Relaxed structures from a DFT study of the Al vacancy on Al/Ru-terminated Os2Al3-type Ru2Al3(112)

They can include metastable forms and reference structures, such as a clean host or a free molecule. Learned potentials proposed many of the starting structures, and made any amorphous part.

A slab (Al55Ru36), relaxed in r2SCAN with the first 40 atoms held:
91
Lattice="8.7033 -7.467 0 8.7033 7.467 0 0 0 24" pbc="T T F"
Al 4.352 -0.114 6.5
Al 8.703 -0.113 6.5
Al 13.055 -0.113 6.5
Al 8.703 7.354 6.5
Ru 2.176 1.09 6.867
Ru 6.527 1.09 6.867
Ru 10.879 1.09 6.867
Ru 15.231 1.09 6.867
Al 8.703 -4.931 7.307
Al 4.352 2.536 7.307
Al 8.703 2.536 7.307
Al 13.055 2.536 7.307
Ru 6.527 -3.485 7.748
Ru 10.879 -3.485 7.748
Ru 6.527 3.982 7.748
Ru 10.879 3.982 7.748
Al 4.352 -2.281 8.114
Al 8.703 -2.281 8.114
Al 13.055 -2.281 8.114
Al 8.703 5.186 8.114
Al 2.176 -0.748 8.581
Al 6.527 -0.748 8.581
Al 10.879 -0.747 8.581
Al 15.231 -0.747 8.581
Ru 8.703 -7.011 8.948
Ru 4.352 0.456 8.948
Ru 8.703 0.456 8.948
Ru 13.055 0.456 8.948
Al 6.527 -5.565 9.389
Al 10.879 -5.565 9.389
Al 6.527 1.902 9.389
Al 10.879 1.902 9.389
Ru 8.703 -4.119 9.829
Ru 4.352 3.348 9.829
Ru 8.703 3.348 9.829
Ru 13.055 3.348 9.829
Al 6.527 -2.915 10.196
Al 10.879 -2.915 10.196
Al 6.527 4.552 10.196
Al 10.879 4.552 10.196
Al 4.354 -1.386 10.635
Al 8.703 -1.387 10.641
Al 13.052 -1.386 10.635
Al 8.703 6.097 10.698
Ru 2.181 -0.181 11.011
Ru 6.531 -0.173 11.008
Ru 10.876 -0.173 11.008
Ru 15.225 -0.181 11.011
Al 8.703 -6.191 11.469
Al 4.35 1.277 11.489
Al 8.703 1.282 11.482
Al 13.056 1.277 11.489
Ru 6.531 -4.734 11.909
Ru 10.875 -4.734 11.909
Ru 6.521 2.742 11.931
Ru 10.885 2.742 11.93
Al 4.361 -3.525 12.257
Al 8.703 -3.541 12.269
Al 13.045 -3.525 12.258
Al 8.703 3.931 12.268
Al 6.537 -2.033 12.714
Al 10.869 -2.033 12.715
Al 6.533 5.431 12.74
Al 10.874 5.431 12.74
Ru 4.368 -0.844 13.038
Ru 13.038 -0.844 13.038
Ru 8.703 -0.827 13.05
Ru 8.703 6.681 13.143
Al 2.186 0.614 13.513
Al 6.52 0.647 13.516
Al 10.885 0.647 13.516
Al 15.22 0.615 13.513
Ru 8.703 -5.368 13.949
Ru 4.331 2.109 14.004
Ru 8.703 2.112 13.998
Ru 13.074 2.109 14.004
Al 6.537 -4.152 14.437
Al 10.868 -4.152 14.438
Al 6.522 3.307 14.492
Al 10.884 3.307 14.492
Al 4.349 -2.734 14.844
Al 13.056 -2.734 14.844
Al 8.703 4.783 14.844
Al 8.703 -2.715 14.851
Ru 2.233 -1.466 15.114
Ru 15.174 -1.467 15.114
Ru 6.533 -1.43 15.103
Ru 10.873 -1.429 15.103
Al 4.359 -0.002 15.365
Al 8.702 0.027 15.376
Al 13.047 -0.002 15.366

A slab (Al55Ru36), relaxed in r2SCAN with the first 40 atoms held:
91
Lattice="8.7033 -7.467 0 8.7033 7.467 0 0 0 24" pbc="T T F"
Al 4.352 -0.114 6.5
Al 8.703 -0.113 6.5
Al 13.055 -0.113 6.5
Al 8.703 7.354 6.5
Ru 2.176 1.09 6.867
Ru 6.527 1.09 6.867
Ru 10.879 1.09 6.867
Ru 15.231 1.09 6.867
Al 8.703 -4.931 7.307
Al 4.352 2.536 7.307
Al 8.703 2.536 7.307
Al 13.055 2.536 7.307
Ru 6.527 -3.485 7.748
Ru 10.879 -3.485 7.748
Ru 6.527 3.982 7.748
Ru 10.879 3.982 7.748
Al 4.352 -2.281 8.114
Al 8.703 -2.281 8.114
Al 13.055 -2.281 8.114
Al 8.703 5.186 8.114
Al 2.176 -0.748 8.581
Al 6.527 -0.748 8.581
Al 10.879 -0.747 8.581
Al 15.231 -0.747 8.581
Ru 8.703 -7.011 8.948
Ru 4.352 0.456 8.948
Ru 8.703 0.456 8.948
Ru 13.055 0.456 8.948
Al 6.527 -5.565 9.389
Al 10.879 -5.565 9.389
Al 6.527 1.902 9.389
Al 10.879 1.902 9.389
Ru 8.703 -4.119 9.829
Ru 4.352 3.348 9.829
Ru 8.703 3.348 9.829
Ru 13.055 3.348 9.829
Al 6.527 -2.915 10.196
Al 10.879 -2.915 10.196
Al 6.527 4.552 10.196
Al 10.879 4.552 10.196
Al 4.357 -1.386 10.639
Al 8.704 -1.377 10.648
Al 8.706 6.065 10.63
Al 13.048 -1.383 10.66
Ru 2.182 -0.196 11
Ru 6.533 -0.176 11.008
Ru 10.867 -0.204 11.048
Ru 15.226 -0.199 11.007
Al 8.712 1.326 11.431
Al 8.704 -6.231 11.452
Al 4.342 1.278 11.485
Al 13.051 1.273 11.479
Ru 6.528 -4.755 11.896
Ru 10.867 -4.76 11.918
Ru 6.516 2.741 11.924
Ru 10.897 2.748 11.905
Al 8.692 -3.606 12.264
Al 4.362 -3.522 12.252
Al 13.016 -3.531 12.254
Al 8.706 3.955 12.262
Al 6.526 -2.048 12.71
Al 6.516 5.389 12.732
Al 10.892 5.401 12.733
Al 10.848 -2.038 12.933
Ru 8.71 6.578 13.036
Ru 4.357 -0.834 13.051
Ru 13.033 -0.838 13.11
Ru 8.678 -0.715 13.084
Al 2.186 0.596 13.493
Al 15.278 0.611 13.487
Al 6.463 0.67 13.499
Al 10.929 0.709 13.486
Ru 8.711 -5.493 13.937
Ru 4.319 2.13 14.016
Ru 8.739 2.104 13.963
Ru 13.101 2.135 13.987
Al 6.662 -4.177 14.493
Al 6.565 3.243 14.506
Al 10.912 3.278 14.504
Al 10.801 -4.322 14.583
Ru 8.833 -2.728 14.56
Al 13.1 -2.757 14.801
Al 4.387 -2.74 14.845
Al 8.746 4.711 14.852
Ru 6.587 -1.482 15.069
Ru 15.242 -1.477 15.118
Ru 2.212 -1.419 15.112
Al 4.482 0.019 15.384
Al 13.371 0.148 15.379
Al 8.44 0.158 15.4
Al 8.696 7.433 15.374

A slab (Al55Ru36), relaxed in r2SCAN with the first 40 atoms held:
91
Lattice="8.7033 -7.467 0 8.7033 7.467 0 0 0 24" pbc="T T F"
Al 4.352 -0.114 6.5
Al 8.703 -0.113 6.5
Al 13.055 -0.113 6.5
Al 8.703 7.354 6.5
Ru 2.176 1.09 6.867
Ru 6.527 1.09 6.867
Ru 10.879 1.09 6.867
Ru 15.231 1.09 6.867
Al 8.703 -4.931 7.307
Al 4.352 2.536 7.307
Al 8.703 2.536 7.307
Al 13.055 2.536 7.307
Ru 6.527 -3.485 7.748
Ru 10.879 -3.485 7.748
Ru 6.527 3.982 7.748
Ru 10.879 3.982 7.748
Al 4.352 -2.281 8.114
Al 8.703 -2.281 8.114
Al 13.055 -2.281 8.114
Al 8.703 5.186 8.114
Al 2.176 -0.748 8.581
Al 6.527 -0.748 8.581
Al 10.879 -0.747 8.581
Al 15.231 -0.747 8.581
Ru 8.703 -7.011 8.948
Ru 4.352 0.456 8.948
Ru 8.703 0.456 8.948
Ru 13.055 0.456 8.948
Al 6.527 -5.565 9.389
Al 10.879 -5.565 9.389
Al 6.527 1.902 9.389
Al 10.879 1.902 9.389
Ru 8.703 -4.119 9.829
Ru 4.352 3.348 9.829
Ru 8.703 3.348 9.829
Ru 13.055 3.348 9.829
Al 6.527 -2.915 10.196
Al 10.879 -2.915 10.196
Al 6.527 4.552 10.196
Al 10.879 4.552 10.196
Al 4.356 -1.385 10.641
Al 13.051 -1.385 10.641
Al 8.703 6.076 10.629
Al 8.703 -1.393 10.652
Ru 2.179 -0.187 11.013
Ru 6.522 -0.164 10.999
Ru 10.885 -0.164 10.998
Ru 15.227 -0.187 11.013
Al 8.703 -6.198 11.456
Al 4.338 1.283 11.496
Al 8.703 1.285 11.488
Al 13.068 1.282 11.496
Ru 6.554 -4.729 11.921
Ru 10.852 -4.729 11.921
Ru 6.513 2.745 11.929
Ru 10.894 2.745 11.929
Al 4.375 -3.532 12.271
Al 13.031 -3.532 12.271
Al 8.703 3.958 12.254
Al 8.703 -3.501 12.397
Al 6.546 -2.003 12.698
Al 10.861 -2.003 12.698
Al 6.513 5.404 12.739
Al 10.894 5.404 12.739
Ru 8.703 -0.769 13.025
Ru 8.703 6.581 13.037
Ru 4.365 -0.839 13.051
Ru 13.042 -0.839 13.051
Al 2.199 0.614 13.501
Al 15.208 0.614 13.501
Al 6.517 0.664 13.511
Al 10.89 0.664 13.511
Ru 8.703 -5.526 13.94
Ru 4.3 2.12 14.024
Ru 13.106 2.119 14.024
Ru 8.704 2.164 13.992
Al 6.688 -4.082 14.435
Al 10.718 -4.081 14.435
Al 6.493 3.296 14.513
Al 10.913 3.296 14.513
Al 4.41 -2.746 14.862
Al 12.997 -2.747 14.862
Al 8.703 4.711 14.857
Ru 6.61 -1.47 15.069
Ru 10.797 -1.469 15.069
Ru 2.216 -1.421 15.113
Ru 15.191 -1.421 15.113
Al 8.703 0.075 15.334
Al 4.517 -0.036 15.376
Al 12.891 -0.036 15.376
Al 8.703 7.376 15.385

A slab (Al55Ru36), relaxed in r2SCAN with the first 40 atoms held:
91
Lattice="8.7033 -7.467 0 8.7033 7.467 0 0 0 24" pbc="T T F"
Al 4.352 -0.114 6.5
Al 8.703 -0.113 6.5
Al 13.055 -0.113 6.5
Al 8.703 7.354 6.5
Ru 2.176 1.09 6.867
Ru 6.527 1.09 6.867
Ru 10.879 1.09 6.867
Ru 15.231 1.09 6.867
Al 8.703 -4.931 7.307
Al 4.352 2.536 7.307
Al 8.703 2.536 7.307
Al 13.055 2.536 7.307
Ru 6.527 -3.485 7.748
Ru 10.879 -3.485 7.748
Ru 6.527 3.982 7.748
Ru 10.879 3.982 7.748
Al 4.352 -2.281 8.114
Al 8.703 -2.281 8.114
Al 13.055 -2.281 8.114
Al 8.703 5.186 8.114
Al 2.176 -0.748 8.581
Al 6.527 -0.748 8.581
Al 10.879 -0.747 8.581
Al 15.231 -0.747 8.581
Ru 8.703 -7.011 8.948
Ru 4.352 0.456 8.948
Ru 8.703 0.456 8.948
Ru 13.055 0.456 8.948
Al 6.527 -5.565 9.389
Al 10.879 -5.565 9.389
Al 6.527 1.902 9.389
Al 10.879 1.902 9.389
Ru 8.703 -4.119 9.829
Ru 4.352 3.348 9.829
Ru 8.703 3.348 9.829
Ru 13.055 3.348 9.829
Al 6.527 -2.915 10.196
Al 10.879 -2.915 10.196
Al 6.527 4.552 10.196
Al 10.879 4.552 10.196
Al 4.358 -1.386 10.633
Al 8.706 -1.382 10.643
Al 13.053 -1.382 10.643
Al 8.697 6.081 10.633
Ru 2.176 -0.202 11.005
Ru 6.531 -0.174 11.014
Ru 10.879 -0.19 11.018
Ru 15.228 -0.174 11.014
Al 8.704 -6.198 11.475
Al 4.351 1.269 11.475
Al 8.704 1.286 11.483
Al 13.054 1.286 11.483
Ru 6.54 -4.729 11.928
Ru 10.879 -4.745 11.908
Ru 6.515 2.738 11.928
Ru 10.879 2.755 11.92
Al 4.364 -3.514 12.258
Al 8.72 -3.536 12.253
Al 13.038 -3.536 12.253
Al 8.691 3.953 12.258
Al 6.551 -2.038 12.723
Al 6.504 5.429 12.723
Al 10.879 5.416 12.735
Al 10.879 -2.094 12.847
Ru 4.364 -0.865 13.045
Ru 8.692 6.602 13.045
Ru 8.714 -0.817 13.052
Ru 13.044 -0.817 13.052
Al 2.176 0.628 13.475
Al 6.489 0.655 13.523
Al 10.879 0.689 13.466
Al 15.269 0.655 13.524
Ru 8.744 -5.37 13.97
Ru 4.311 2.097 13.971
Ru 8.683 2.141 13.997
Ru 13.075 2.141 13.996
Al 6.607 -4.143 14.484
Al 6.448 3.325 14.483
Al 10.879 3.316 14.491
Al 8.924 -2.737 14.812
Al 12.835 -2.738 14.812
Al 4.36 -2.744 14.868
Al 8.695 4.723 14.868
Ru 6.568 -1.47 15.107
Ru 15.19 -1.47 15.107
Ru 2.176 -1.383 15.11
Ru 10.879 -1.14 15.171
Al 4.414 -0.012 15.36
Al 17.344 -0.011 15.36
Al 8.626 0.069 15.374
Al 13.133 0.069 15.374

A slab (Al55Ru36), relaxed in r2SCAN with the first 40 atoms held:
91
Lattice="8.7033 -7.467 0 8.7033 7.467 0 0 0 24" pbc="T T F"
Al 4.352 -0.114 6.5
Al 8.703 -0.113 6.5
Al 13.055 -0.113 6.5
Al 8.703 7.354 6.5
Ru 2.176 1.09 6.867
Ru 6.527 1.09 6.867
Ru 10.879 1.09 6.867
Ru 15.231 1.09 6.867
Al 8.703 -4.931 7.307
Al 4.352 2.536 7.307
Al 8.703 2.536 7.307
Al 13.055 2.536 7.307
Ru 6.527 -3.485 7.748
Ru 10.879 -3.485 7.748
Ru 6.527 3.982 7.748
Ru 10.879 3.982 7.748
Al 4.352 -2.281 8.114
Al 8.703 -2.281 8.114
Al 13.055 -2.281 8.114
Al 8.703 5.186 8.114
Al 2.176 -0.748 8.581
Al 6.527 -0.748 8.581
Al 10.879 -0.747 8.581
Al 15.231 -0.747 8.581
Ru 8.703 -7.011 8.948
Ru 4.352 0.456 8.948
Ru 8.703 0.456 8.948
Ru 13.055 0.456 8.948
Al 6.527 -5.565 9.389
Al 10.879 -5.565 9.389
Al 6.527 1.902 9.389
Al 10.879 1.902 9.389
Ru 8.703 -4.119 9.829
Ru 4.352 3.348 9.829
Ru 8.703 3.348 9.829
Ru 13.055 3.348 9.829
Al 6.527 -2.915 10.196
Al 10.879 -2.915 10.196
Al 6.527 4.552 10.196
Al 10.879 4.552 10.196
Al 4.348 -1.385 10.641
Al 8.703 -1.391 10.629
Al 13.059 -1.385 10.641
Al 8.703 6.074 10.652
Ru 2.181 -0.163 10.999
Ru 6.524 -0.188 11.013
Ru 10.883 -0.188 11.013
Ru 15.225 -0.164 10.998
Al 8.703 -6.182 11.488
Al 4.365 1.283 11.496
Al 8.703 1.269 11.456
Al 13.041 1.283 11.496
Ru 6.512 -4.722 11.929
Ru 10.894 -4.722 11.929
Ru 6.554 2.739 11.921
Ru 10.852 2.738 11.921
Al 4.328 -3.532 12.271
Al 8.703 -3.509 12.254
Al 13.079 -3.532 12.271
Al 8.703 3.967 12.397
Al 6.513 -2.063 12.739
Al 10.894 -2.063 12.739
Al 6.546 5.464 12.697
Al 10.861 5.464 12.698
Ru 8.703 -0.886 13.038
Ru 8.703 6.698 13.026
Ru 4.338 -0.838 13.051
Ru 13.068 -0.839 13.051
Al 6.504 0.615 13.501
Al 10.902 0.615 13.501
Al 2.187 0.664 13.511
Al 15.219 0.664 13.511
Ru 8.703 1.941 13.94
Ru 8.703 -5.303 13.992
Ru 4.403 2.12 14.024
Ru 13.004 2.12 14.024
Al 6.688 3.386 14.435
Al 10.719 3.385 14.435
Al 6.494 -4.171 14.513
Al 10.913 -4.171 14.514
Al 8.704 -2.756 14.857
Al 4.294 -2.746 14.862
Al 13.113 -2.746 14.862
Ru 2.094 -1.469 15.069
Ru 15.313 -1.469 15.068
Ru 6.487 -1.42 15.112
Ru 10.919 -1.42 15.113
Al 8.704 -7.392 15.334
Al 8.703 -0.09 15.385
Al 4.188 -0.035 15.376
Al 13.218 -0.035 15.377
